Relaxed structures: F-43m GaSb(111)B on R-3 BiI3(01-12)

8 cells of GaSb(111)B on 2 of BiI3(01-12), with [10-1] along [01-1-1]; the film is strained by +1.0% and −4.9% in the plane and +1.1% along its normal. The learned potential PET-MAD placed the film on the substrate, for up to three pairs of terminations. DFT then relaxed up to 6 Å on each side of the interface, with the rest of the substrate held and the rest of the film rigid, and the same atoms of each slab alone.

The interface (16 Bi, 56 Ga, 48 I and 56 Sb atoms), relaxed in r2SCAN+rVV10:
176
Lattice="0 8.2214 0 -15.1171 0 0 0 0 60.48" pbc="T T F"
I -12.592 1.09 7.674
I -5.033 1.09 7.674
I -13.935 5.063 7.736
I -6.377 5.063 7.736
Bi -14.946 7.525 8.744
Bi -7.388 7.525 8.744
I -8.829 2.27 9.458
I -1.271 2.27 9.458
I -10.06 6.265 9.608
I -2.501 6.265 9.608
Bi -11.195 0.82 10.411
Bi -3.637 0.82 10.411
I -12.582 3.412 11.348
I -5.023 3.412 11.348
I -13.862 7.405 11.442
I -6.303 7.405 11.442
I -8.811 4.607 13.214
I -1.252 4.607 13.214
I -10.094 0.389 13.276
I -2.535 0.389 13.276
Bi -11.338 3.075 14.147
Bi -3.779 3.075 14.147
I -12.621 5.751 15.04
I -5.062 5.751 15.04
I -13.834 1.54 15.115
I -6.276 1.54 15.115
Bi -7.559 4.216 16.008
Bi 0 4.216 16.008
I -10.085 2.684 16.941
I -2.527 2.684 16.941
I -8.802 6.902 16.879
I -1.244 6.902 16.879
I -13.873 3.863 18.824
I -6.315 3.863 18.824
I -12.59 8.082 18.762
I -5.032 8.082 18.762
Bi -7.559 6.55 19.695
Bi 0 6.55 19.695
I -8.841 1.004 20.588
I -1.283 1.004 20.588
I -10.055 5.015 20.662
I -2.496 5.015 20.662
Bi -11.338 7.69 21.555
Bi -3.779 7.69 21.555
I -12.582 2.156 22.427
I -5.023 2.156 22.427
I -13.865 6.159 22.488
I -6.306 6.159 22.488
I -2.514 7.209 24.269
I -10.114 7.452 24.407
I -8.681 3.325 24.467
I -1.178 3.234 24.651
Bi -3.623 1.78 25.124
Bi -11.127 1.998 25.145
I -6.423 0.044 26.211
I -13.806 0.165 26.495
I -4.857 4.189 26.579
I -11.905 4.719 26.784
I -2.596 0.457 27.762
I -10.251 1.262 28.029
Bi -6.8 2.207 28.157
Bi -14.773 2.317 28.282
Ga -12.169 3.024 28.833
I -8.085 5.526 28.8
I -0.302 5.5 28.864
Ga -4.486 1.373 29.353
Sb -11.644 7.642 30.921
Sb -7.749 1.466 31.142
Sb -0.103 1.516 31.185
Sb -4.005 3.4 31.17
Sb -4.141 7.782 31.305
Sb -11.608 3.565 31.351
Sb -7.875 5.639 31.556
Sb -0.278 5.606 31.647
Ga -5.28 5.538 32.075
Ga -9.312 7.788 32.14
Ga -1.638 7.805 32.116
Ga -12.774 1.375 32.227
Ga -9.111 3.426 32.181
Ga -1.595 3.413 32.22
Ga -12.779 5.743 32.253
Ga -5.429 1.553 32.426
Sb -9.15 3.542 34.841
Sb -5.361 5.6 34.78
Sb -9.153 7.676 34.813
Sb -1.589 7.68 34.806
Sb -12.927 1.492 34.858
Sb -1.588 3.542 34.863
Sb -12.928 5.609 34.88
Sb -5.376 1.505 34.983
Ga -10.462 1.498 35.775
Ga -2.903 1.498 35.775
Ga -14.241 3.554 35.775
Ga -6.683 3.554 35.775
Ga -10.462 5.609 35.775
Ga -2.903 5.609 35.775
Ga -14.241 7.664 35.775
Ga -6.683 7.664 35.775
Sb -10.418 1.498 38.418
Sb -2.86 1.498 38.418
Sb -14.197 3.554 38.418
Sb -6.639 3.554 38.418
Sb -10.418 5.609 38.418
Sb -2.86 5.609 38.418
Sb -14.197 7.665 38.418
Sb -6.639 7.665 38.418
Ga -7.942 1.498 39.34
Ga -0.384 1.498 39.34
Ga -11.722 3.554 39.34
Ga -4.163 3.554 39.34
Ga -7.942 5.609 39.34
Ga -0.384 5.609 39.34
Ga -11.722 7.664 39.34
Ga -4.163 7.664 39.34
Sb -7.899 1.498 41.982
Sb -0.34 1.498 41.982
Sb -11.678 3.554 41.982
Sb -4.119 3.554 41.982
Sb -7.899 5.609 41.982
Sb -0.34 5.609 41.982
Sb -11.678 7.665 41.982
Sb -4.119 7.665 41.982
Ga -12.981 1.498 42.904
Ga -5.423 1.498 42.904
Ga -9.202 3.554 42.904
Ga -1.643 3.554 42.904
Ga -12.981 5.609 42.904
Ga -5.423 5.609 42.904
Ga -9.202 7.664 42.904
Ga -1.643 7.664 42.904
Sb -12.938 1.498 45.547
Sb -5.379 1.498 45.547
Sb -9.159 3.554 45.547
Sb -1.6 3.554 45.547
Sb -12.938 5.609 45.547
Sb -5.379 5.609 45.547
Sb -9.159 7.665 45.547
Sb -1.6 7.665 45.547
Ga -10.462 1.498 46.468
Ga -2.903 1.498 46.468
Ga -14.241 3.554 46.468
Ga -6.683 3.554 46.468
Ga -10.462 5.609 46.468
Ga -2.903 5.609 46.468
Ga -14.241 7.664 46.468
Ga -6.683 7.664 46.468
Sb -10.497 1.501 49.088
Sb -2.938 1.502 49.13
Sb -14.263 3.544 49.094
Sb -6.703 3.572 49.092
Sb -10.497 5.612 49.13
Sb -2.939 5.612 49.088
Sb -14.262 7.683 49.092
Sb -6.704 7.654 49.094
Ga -8.02 1.503 49.971
Ga -0.461 5.614 49.971
Ga -0.462 1.502 50.081
Ga -11.803 3.546 50.08
Ga -4.246 3.566 50.078
Ga -8.021 5.613 50.081
Ga -11.804 7.677 50.078
Ga -4.244 7.657 50.08
Sb -8.062 1.498 52.647
Sb -0.503 5.609 52.647
Sb -11.981 3.22 52.74
Sb -4.425 3.88 52.741
Sb -4.422 7.33 52.74
Sb -11.984 7.991 52.741
Ga -5.399 1.492 52.808
Sb -0.163 1.496 52.756
Ga -1.893 3.382 52.795
Ga -9.45 3.722 52.801
Ga -12.958 5.603 52.808
Sb -7.721 5.606 52.756
Ga -9.451 7.492 52.795
Ga -1.891 7.833 52.801

The strained slab of F-43m GaSb(111)B alone (56 Ga and 56 Sb atoms), relaxed in r2SCAN+rVV10:
112
Lattice="0 8.2214 0 -15.1171 0 0 0 0 36" pbc="T T F"
Ga -5.341 1.502 6.589
Ga -12.901 5.617 6.583
Sb -0.276 1.499 7.482
Sb -7.836 5.611 7.484
Sb -7.714 1.503 8.038
Sb -4.085 3.522 7.998
Sb -11.647 3.591 7.994
Sb -0.156 5.612 8.038
Sb -11.644 7.633 8
Sb -4.088 7.702 7.999
Ga -9.044 3.708 8.749
Ga -13.105 1.501 8.753
Ga -1.479 3.404 8.75
Ga -5.548 5.611 8.752
Ga -9.039 7.516 8.75
Ga -1.482 7.818 8.75
Ga -5.303 1.503 9.231
Ga -12.861 5.61 9.229
Sb -9.168 3.551 11.449
Sb -1.61 3.56 11.45
Sb -9.168 7.67 11.45
Sb -1.61 7.662 11.45
Sb -12.947 1.5 11.451
Sb -5.388 5.611 11.45
Sb -5.379 1.5 11.743
Sb -12.937 5.611 11.742
Ga -10.479 1.5 12.436
Ga -2.92 1.5 12.436
Ga -14.258 3.555 12.436
Ga -6.699 3.555 12.436
Ga -10.479 5.611 12.436
Ga -2.92 5.611 12.436
Ga -14.258 7.666 12.436
Ga -6.699 7.666 12.436
Sb -10.435 1.5 15.078
Sb -2.877 1.5 15.078
Sb -14.214 3.556 15.078
Sb -6.656 3.556 15.078
Sb -10.435 5.611 15.078
Sb -2.877 5.611 15.078
Sb -14.214 7.667 15.078
Sb -6.656 7.667 15.078
Ga -7.959 1.5 16
Ga -0.401 1.5 16
Ga -11.739 3.555 16
Ga -4.18 3.555 16
Ga -7.959 5.611 16
Ga -0.401 5.611 16
Ga -11.739 7.666 16
Ga -4.18 7.666 16
Sb -7.916 1.5 18.643
Sb -0.357 1.5 18.643
Sb -11.695 3.556 18.643
Sb -4.136 3.556 18.643
Sb -7.916 5.611 18.643
Sb -0.357 5.611 18.643
Sb -11.695 7.667 18.643
Sb -4.136 7.667 18.643
Ga -12.998 1.5 19.565
Ga -5.44 1.5 19.565
Ga -9.219 3.555 19.565
Ga -1.66 3.555 19.565
Ga -12.998 5.611 19.565
Ga -5.44 5.611 19.565
Ga -9.219 7.666 19.565
Ga -1.66 7.666 19.565
Sb -12.955 1.5 22.207
Sb -5.396 1.5 22.207
Sb -9.175 3.556 22.207
Sb -1.617 3.556 22.207
Sb -12.955 5.611 22.207
Sb -5.396 5.611 22.207
Sb -9.175 7.667 22.207
Sb -1.617 7.667 22.207
Ga -10.479 1.5 23.129
Ga -2.92 1.5 23.129
Ga -14.258 3.555 23.129
Ga -6.699 3.555 23.129
Ga -10.479 5.611 23.129
Ga -2.92 5.611 23.129
Ga -14.258 7.666 23.129
Ga -6.699 7.666 23.129
Sb -10.514 1.503 25.748
Sb -2.956 5.614 25.748
Sb -2.955 1.504 25.791
Sb -14.28 3.546 25.754
Sb -6.72 3.575 25.753
Sb -10.514 5.614 25.791
Sb -14.279 7.685 25.753
Sb -6.721 7.657 25.754
Ga -8.037 1.505 26.631
Ga -0.478 5.616 26.631
Ga -0.479 1.504 26.741
Ga -11.82 3.548 26.741
Ga -4.263 3.568 26.739
Ga -8.038 5.615 26.741
Ga -11.821 7.679 26.739
Ga -4.261 7.659 26.741
Sb -8.079 1.5 29.308
Sb -0.52 5.611 29.308
Sb -0.18 1.498 29.416
Sb -11.998 3.222 29.401
Sb -4.442 3.882 29.402
Sb -7.738 5.609 29.416
Sb -4.439 7.332 29.401
Sb -12.001 7.993 29.402
Ga -5.417 1.494 29.468
Ga -1.91 3.384 29.455
Ga -9.467 3.724 29.461
Ga -12.975 5.605 29.468
Ga -9.468 7.495 29.455
Ga -1.909 7.835 29.461

The interface (16 Bi, 56 Ga, 48 I and 56 Sb atoms), relaxed in r2SCAN+rVV10:
176
Lattice="0 8.2214 0 -15.1171 0 0 0 0 64" pbc="T T F"
I -8.796 8.171 7.207
I -1.238 8.171 7.207
I -12.64 1.123 9.133
I -5.081 1.123 9.133
Bi -7.786 8.011 9.859
Bi -0.227 8.011 9.859
I -8.86 2.282 10.911
I -1.302 2.282 10.911
I -10.115 6.264 11.016
I -2.557 6.264 11.016
Bi -11.506 0.644 11.969
Bi -3.948 0.644 11.969
I -12.594 3.406 12.78
I -5.036 3.406 12.78
I -13.905 7.41 12.865
I -6.347 7.41 12.865
I -10.094 0.389 14.724
I -2.535 0.389 14.724
I -8.811 4.607 14.662
I -1.252 4.607 14.662
Bi -11.338 3.075 15.595
Bi -3.779 3.075 15.595
I -12.621 5.751 16.488
I -5.062 5.751 16.488
I -13.834 1.54 16.562
I -6.276 1.54 16.562
Bi -7.559 4.216 17.455
Bi 0 4.216 17.455
I -8.802 6.902 18.326
I -1.244 6.902 18.326
I -10.085 2.684 18.388
I -2.527 2.684 18.388
I -12.59 8.082 20.21
I -5.032 8.082 20.21
I -13.873 3.863 20.271
I -6.315 3.863 20.271
Bi -7.559 6.55 21.142
Bi 0 6.55 21.142
I -8.841 1.004 22.035
I -1.283 1.004 22.035
I -10.055 5.015 22.11
I -2.496 5.015 22.11
Bi -11.338 7.69 23.003
Bi -3.779 7.69 23.003
I -12.582 2.156 23.874
I -5.023 2.156 23.874
I -13.865 6.159 23.936
I -6.306 6.159 23.936
I -2.523 7.24 25.718
I -10.104 7.335 25.772
I -1.092 3.279 26.142
I -8.694 3.396 26.123
Bi -3.595 1.823 26.606
Bi -11.178 1.918 26.625
I -6.1 0.059 27.902
I -13.612 0.081 27.967
I -4.918 4.228 27.967
I -12.52 4.179 28.267
I -2.319 0.634 29.164
I -9.877 0.914 29.211
Bi -7.306 2.391 29.223
Bi -14.962 2.322 29.297
Sb -3.719 3.144 31.805
Sb -7.435 5.001 31.788
Sb -15 5.15 31.752
Sb -11.223 7.098 31.776
Sb -14.902 1.025 32.089
Sb -7.349 1.23 32.1
I -11.239 3.101 32.236
I -3.656 7.164 32.227
Ga -13.584 7.059 32.936
Ga -6.404 7.125 32.935
Ga -9.859 0.768 33.012
Ga -2.291 1.337 33.038
Ga -5.996 3.253 33.137
Ga -2.188 4.866 33.054
Ga -9.743 5.361 33.063
Ga -13.975 3.217 33.172
Sb -13.678 7.219 35.597
Sb -6.117 7.215 35.606
Sb -9.875 1.041 35.657
Sb -2.313 1.041 35.671
Sb -6.096 3.123 35.731
Sb -9.872 5.152 35.69
Sb -2.317 5.17 35.677
Sb -13.651 3.129 35.757
Ga -12.349 1.02 36.574
Ga -4.795 1.044 36.575
Ga -8.569 3.096 36.597
Ga -1.029 3.11 36.607
Ga -12.346 5.216 36.595
Ga -4.79 5.182 36.593
Ga -8.563 7.213 36.594
Ga -0.989 7.213 36.589
Sb -12.324 1.054 39.23
Sb -4.766 1.054 39.23
Sb -8.545 3.109 39.23
Sb -0.986 3.109 39.23
Sb -12.324 5.165 39.23
Sb -4.766 5.165 39.23
Sb -8.545 7.22 39.23
Sb -0.986 7.22 39.23
Ga -14.8 1.054 40.152
Ga -7.242 1.054 40.152
Ga -11.021 3.109 40.152
Ga -3.462 3.109 40.152
Ga -14.8 5.164 40.152
Ga -7.242 5.164 40.152
Ga -11.021 7.22 40.152
Ga -3.462 7.22 40.152
Sb -14.844 1.054 42.794
Sb -7.285 1.054 42.794
Sb -11.065 3.109 42.794
Sb -3.506 3.109 42.794
Sb -14.844 5.165 42.794
Sb -7.285 5.165 42.794
Sb -11.065 7.22 42.794
Sb -3.506 7.22 42.794
Ga -9.761 1.054 43.716
Ga -2.203 1.054 43.716
Ga -13.54 3.109 43.716
Ga -5.982 3.109 43.716
Ga -9.761 5.164 43.716
Ga -2.203 5.164 43.716
Ga -13.54 7.22 43.716
Ga -5.982 7.22 43.716
Sb -9.805 1.054 46.359
Sb -2.246 1.054 46.359
Sb -13.584 3.109 46.359
Sb -6.026 3.109 46.359
Sb -9.805 5.165 46.359
Sb -2.246 5.165 46.359
Sb -13.584 7.22 46.359
Sb -6.026 7.22 46.359
Ga -12.281 1.054 47.281
Ga -4.722 1.054 47.281
Ga -8.502 3.109 47.281
Ga -0.943 3.109 47.281
Ga -12.281 5.164 47.281
Ga -4.722 5.164 47.281
Ga -8.502 7.22 47.281
Ga -0.943 7.22 47.281
Sb -12.324 1.054 49.923
Sb -4.766 1.054 49.923
Sb -8.545 3.109 49.923
Sb -0.986 3.109 49.923
Sb -12.324 5.165 49.923
Sb -4.766 5.165 49.923
Sb -8.545 7.22 49.923
Sb -0.986 7.22 49.923
Ga -3.454 3.11 50.622
Ga -11.013 7.221 50.622
Ga -14.803 1.043 50.871
Ga -7.245 1.064 50.872
Ga -14.804 5.175 50.872
Ga -7.245 5.154 50.871
Ga -10.991 3.108 51.001
Ga -3.432 7.219 51.001
Sb -3.422 3.109 53.176
Sb -10.98 7.22 53.176
Sb -7.323 1.001 53.574
Sb -14.879 1.113 53.571
Sb -14.881 5.112 53.574
Sb -7.32 5.223 53.571
Ga -5.887 3.112 53.825
Ga -13.445 7.223 53.825
Ga -13.299 3.112 53.948
Sb -10.724 3.106 53.856
Ga -5.741 7.223 53.948
Sb -3.165 7.216 53.856
Ga -9.785 0.7 54.785
Ga -2.226 1.401 54.776
Ga -2.226 4.811 54.785
Ga -9.785 5.512 54.776
Sb -2.14 3.103 56.786
Sb -9.699 7.214 56.786

The strained slab of F-43m GaSb(111)B alone (56 Ga and 56 Sb atoms), relaxed in r2SCAN+rVV10:
112
Lattice="0 8.2214 0 -15.1171 0 0 0 0 38.4" pbc="T T F"
Sb -14.925 0.924 6.762
Sb -7.366 1.175 6.763
Sb -3.709 3.107 6.796
Sb -7.367 5.035 6.762
Sb -14.924 5.286 6.763
Sb -11.268 7.217 6.796
Ga -9.591 0.6 7.998
Ga -2.033 1.501 7.998
Ga -14.295 3.105 7.995
Ga -6.082 3.105 8.015
Ga -2.033 4.711 7.998
Ga -9.592 5.612 7.998
Ga -13.64 7.216 8.015
Ga -6.737 7.215 7.995
Sb -2.333 1.009 10.585
Sb -9.892 1.092 10.585
Sb -13.637 3.105 10.568
Sb -6.091 3.106 10.618
Sb -9.892 5.12 10.585
Sb -2.333 5.203 10.585
Sb -13.65 7.216 10.618
Sb -6.079 7.216 10.568
Ga -12.356 1.041 11.506
Ga -4.797 1.059 11.506
Ga -8.537 3.106 11.514
Ga -1.02 3.106 11.473
Ga -12.356 5.17 11.506
Ga -4.797 5.152 11.506
Ga -8.579 7.216 11.473
Ga -0.978 7.217 11.514
Sb -12.32 1.049 14.146
Sb -4.761 1.049 14.146
Sb -8.54 3.105 14.146
Sb -0.982 3.105 14.146
Sb -12.32 5.16 14.146
Sb -4.761 5.16 14.146
Sb -8.54 7.215 14.146
Sb -0.982 7.215 14.146
Ga -14.796 1.049 15.068
Ga -7.237 1.049 15.068
Ga -11.017 3.104 15.068
Ga -3.458 3.104 15.068
Ga -14.796 5.16 15.068
Ga -7.237 5.16 15.068
Ga -11.017 7.215 15.068
Ga -3.458 7.215 15.068
Sb -14.839 1.049 17.711
Sb -7.281 1.049 17.711
Sb -11.06 3.105 17.711
Sb -3.502 3.105 17.711
Sb -14.839 5.16 17.711
Sb -7.281 5.16 17.711
Sb -11.06 7.215 17.711
Sb -3.502 7.215 17.711
Ga -9.757 1.049 18.633
Ga -2.198 1.049 18.633
Ga -13.536 3.104 18.633
Ga -5.977 3.104 18.633
Ga -9.757 5.16 18.633
Ga -2.198 5.16 18.633
Ga -13.536 7.215 18.633
Ga -5.977 7.215 18.633
Sb -9.8 1.049 21.275
Sb -2.242 1.049 21.275
Sb -13.579 3.105 21.275
Sb -6.021 3.105 21.275
Sb -9.8 5.16 21.275
Sb -2.242 5.16 21.275
Sb -13.579 7.215 21.275
Sb -6.021 7.215 21.275
Ga -12.276 1.049 22.197
Ga -4.718 1.049 22.197
Ga -8.497 3.104 22.197
Ga -0.938 3.104 22.197
Ga -12.276 5.16 22.197
Ga -4.718 5.16 22.197
Ga -8.497 7.215 22.197
Ga -0.938 7.215 22.197
Sb -12.32 1.049 24.84
Sb -4.761 1.049 24.84
Sb -8.54 3.105 24.84
Sb -0.982 3.105 24.84
Sb -12.32 5.16 24.84
Sb -4.761 5.16 24.84
Sb -8.54 7.215 24.84
Sb -0.982 7.215 24.84
Ga -3.45 3.105 25.539
Ga -11.008 7.216 25.539
Ga -14.799 1.038 25.788
Ga -7.241 1.059 25.788
Ga -7.24 5.149 25.788
Ga -14.799 5.17 25.788
Ga -10.986 3.104 25.918
Ga -3.428 7.215 25.918
Sb -3.417 3.104 28.092
Sb -10.976 7.215 28.092
Sb -7.318 0.997 28.49
Sb -14.874 1.108 28.487
Sb -14.877 5.107 28.49
Sb -7.316 5.219 28.487
Ga -5.882 3.107 28.741
Ga -13.441 7.218 28.741
Sb -10.719 3.101 28.773
Sb -3.16 7.212 28.773
Ga -13.295 3.107 28.865
Ga -5.736 7.218 28.865
Ga -9.78 0.696 29.701
Ga -2.222 1.397 29.693
Ga -2.221 4.806 29.701
Ga -9.78 5.507 29.693
Sb -2.136 3.099 31.702
Sb -9.695 7.21 31.702

The interface (16 Bi, 56 Ga, 48 I and 56 Sb atoms), relaxed in r2SCAN+rVV10:
176
Lattice="0 8.2214 0 -15.1171 0 0 0 0 61.44" pbc="T T F"
I -8.796 8.171 6.976
I -1.238 8.171 6.976
I -12.64 1.123 8.902
I -5.081 1.123 8.902
Bi -7.786 8.011 9.628
Bi -0.227 8.011 9.628
I -8.86 2.282 10.68
I -1.302 2.282 10.68
I -10.115 6.264 10.785
I -2.557 6.264 10.785
Bi -11.506 0.644 11.737
Bi -3.948 0.644 11.737
I -12.594 3.406 12.549
I -5.036 3.406 12.549
I -13.905 7.41 12.634
I -6.347 7.41 12.634
I -8.811 4.607 14.431
I -1.252 4.607 14.431
I -10.094 0.389 14.492
I -2.535 0.389 14.492
Bi -11.338 3.075 15.364
Bi -3.779 3.075 15.364
I -13.834 1.54 16.331
I -6.276 1.54 16.331
I -12.621 5.751 16.257
I -5.062 5.751 16.257
Bi -7.559 4.216 17.224
Bi 0 4.216 17.224
I -8.802 6.902 18.095
I -1.244 6.902 18.095
I -10.085 2.684 18.157
I -2.527 2.684 18.157
I -13.873 3.863 20.04
I -6.315 3.863 20.04
I -12.59 8.082 19.979
I -5.032 8.082 19.979
Bi -7.559 6.55 20.911
Bi 0 6.55 20.911
I -8.841 1.004 21.804
I -1.283 1.004 21.804
I -10.055 5.015 21.879
I -2.496 5.015 21.879
Bi -11.338 7.69 22.772
Bi -3.779 7.69 22.772
I -12.582 2.156 23.643
I -5.023 2.156 23.643
I -13.865 6.159 23.705
I -6.306 6.159 23.705
I -10.127 7.37 25.565
I -2.57 7.37 25.565
I -8.977 3.638 26.388
I -1.42 3.636 26.388
Bi -4.043 1.65 26.586
Bi -11.6 1.651 26.586
I -14.025 0.041 26.947
I -6.467 0.04 26.947
I -12.798 4.133 28.145
I -5.24 4.133 28.145
Bi -7.806 2.554 28.852
Bi -0.247 2.555 28.853
I -10.288 0.738 29.227
I -2.729 0.737 29.226
I -13.906 7.967 30.509
I -6.348 7.967 30.509
Ga -8.878 4.022 31.081
Ga -1.321 4.023 31.081
Sb -13.831 3.996 32.682
Sb -6.273 3.996 32.683
Sb -9.827 2.106 32.892
Sb -2.269 2.106 32.892
Sb -9.815 5.931 32.855
Sb -2.256 5.931 32.855
Sb -13.608 8.114 33.253
Sb -6.05 8.114 33.252
Ga -12.338 2.144 33.782
Ga -4.779 2.144 33.782
Ga -12.343 5.859 33.765
Ga -4.785 5.859 33.765
Ga -8.648 8.137 33.798
Ga -1.089 8.137 33.798
Ga -8.496 4.013 34.124
Ga -0.937 4.013 34.124
Sb -12.341 1.959 36.468
Sb -4.783 1.959 36.468
Sb -12.333 6.041 36.46
Sb -4.775 6.041 36.46
Sb -8.583 8.11 36.478
Sb -1.024 8.11 36.478
Sb -8.563 4.006 36.671
Sb -1.005 4.006 36.671
Ga -14.811 1.947 37.441
Ga -7.252 1.947 37.441
Ga -11.031 4.002 37.441
Ga -3.473 4.002 37.441
Ga -14.811 6.058 37.441
Ga -7.252 6.058 37.441
Ga -11.031 8.113 37.441
Ga -3.473 8.113 37.441
Sb -14.854 1.947 40.084
Sb -7.295 1.947 40.084
Sb -11.075 4.003 40.084
Sb -3.516 4.003 40.084
Sb -14.854 6.058 40.084
Sb -7.295 6.058 40.084
Sb -11.075 8.113 40.084
Sb -3.516 8.113 40.084
Ga -9.771 1.947 41.006
Ga -2.213 1.947 41.006
Ga -13.551 4.002 41.006
Ga -5.992 4.002 41.006
Ga -9.771 6.058 41.006
Ga -2.213 6.058 41.006
Ga -13.551 8.113 41.006
Ga -5.992 8.113 41.006
Sb -9.815 1.947 43.648
Sb -2.256 1.947 43.648
Sb -13.594 4.003 43.648
Sb -6.036 4.003 43.648
Sb -9.815 6.058 43.648
Sb -2.256 6.058 43.648
Sb -13.594 8.113 43.648
Sb -6.036 8.113 43.648
Ga -12.291 1.947 44.57
Ga -4.732 1.947 44.57
Ga -8.512 4.002 44.57
Ga -0.953 4.002 44.57
Ga -12.291 6.058 44.57
Ga -4.732 6.058 44.57
Ga -8.512 8.113 44.57
Ga -0.953 8.113 44.57
Sb -12.335 1.947 47.213
Sb -4.776 1.947 47.213
Sb -8.555 4.003 47.213
Sb -0.997 4.003 47.213
Sb -12.335 6.058 47.213
Sb -4.776 6.058 47.213
Sb -8.555 8.113 47.213
Sb -0.997 8.113 47.213
Ga -14.811 1.947 48.135
Ga -7.252 1.947 48.135
Ga -11.031 4.002 48.135
Ga -3.473 4.002 48.135
Ga -14.811 6.058 48.135
Ga -7.252 6.058 48.135
Ga -11.031 8.113 48.135
Ga -3.473 8.113 48.135
Sb -14.789 1.937 50.76
Sb -7.231 1.966 50.758
Sb -10.996 4.005 50.754
Sb -3.438 4.006 50.797
Sb -7.23 6.048 50.76
Sb -14.79 6.077 50.758
Sb -10.996 8.117 50.797
Sb -3.437 8.116 50.754
Ga -13.473 4.007 51.637
Ga -5.915 8.118 51.637
Ga -2.132 1.939 51.746
Ga -9.689 1.959 51.745
Ga -5.914 4.006 51.747
Ga -9.69 6.05 51.746
Ga -2.13 6.07 51.745
Ga -13.472 8.117 51.747
Sb -13.431 4.002 54.313
Sb -5.872 8.113 54.313
Sb -1.954 1.613 54.407
Sb -9.509 2.273 54.407
Sb -6.213 4 54.422
Sb -9.512 5.724 54.407
Sb -1.951 6.384 54.407
Sb -13.772 8.111 54.422
Ga -12.042 1.775 54.461
Ga -4.484 2.116 54.467
Ga -0.976 3.996 54.474
Ga -4.483 5.886 54.461
Ga -12.043 6.226 54.467
Ga -8.535 8.107 54.474
